Relaxed surfaces of Ba3Ta4O12 (Im-3m)

Miller indices refer to the conventional cell with roughly a = 8.2 Å. A slab's termination, or an adsorbate's site, needn't be the most stable one. Unless it was free, the lattice is the bulk crystal's, which may come from another functional.

A (100) slab with CH3 added as an adsorbate (Ba6CH3O24Ta8), relaxed in RPBE with the first 19 atoms held:
42
Lattice="8.1985 0 0 0 8.1985 0 0 0 21.9789" pbc="T T F"
Ba 4.099 0 6.65
Ba 0 4.099 6.65
O 2.149 2.149 6.766
O 6.049 2.149 6.766
Ba 4.099 4.099 6.757
O 2.149 6.049 6.766
O 6.049 6.049 6.766
O 2.08 0 8.73
O 6.119 0 8.73
Ta 2.05 2.05 8.7
O 4.099 2.02 8.67
Ta 6.149 2.05 8.7
O 0 2.08 8.73
O 2.02 4.099 8.67
O 6.179 4.099 8.67
O 0 6.119 8.73
Ta 2.05 6.149 8.7
Ta 6.149 6.149 8.7
O 4.099 6.179 8.67
O 1.988 1.989 10.838
O 6.143 2.045 10.839
O 2.046 6.144 10.839
O 6.159 6.158 10.831
Ba 0.039 0.037 10.874
Ba 4.078 0.058 10.86
Ba 0.06 4.078 10.86
Ta 6.174 2.097 12.746
Ta 6.12 6.117 12.735
Ta 2.1 6.172 12.747
O 6.143 0.002 12.835
O 0.002 6.142 12.835
O 8.122 2.073 12.859
O 6.173 4.111 12.908
O 4.112 6.173 12.908
O 2.075 8.123 12.861
O 4.106 2.042 12.984
Ta 2.176 2.175 12.993
O 2.044 4.107 12.981
C 1.905 1.947 15.18
H 1.98 0.903 15.521
H 0.94 2.345 15.529
H 2.698 2.517 15.697
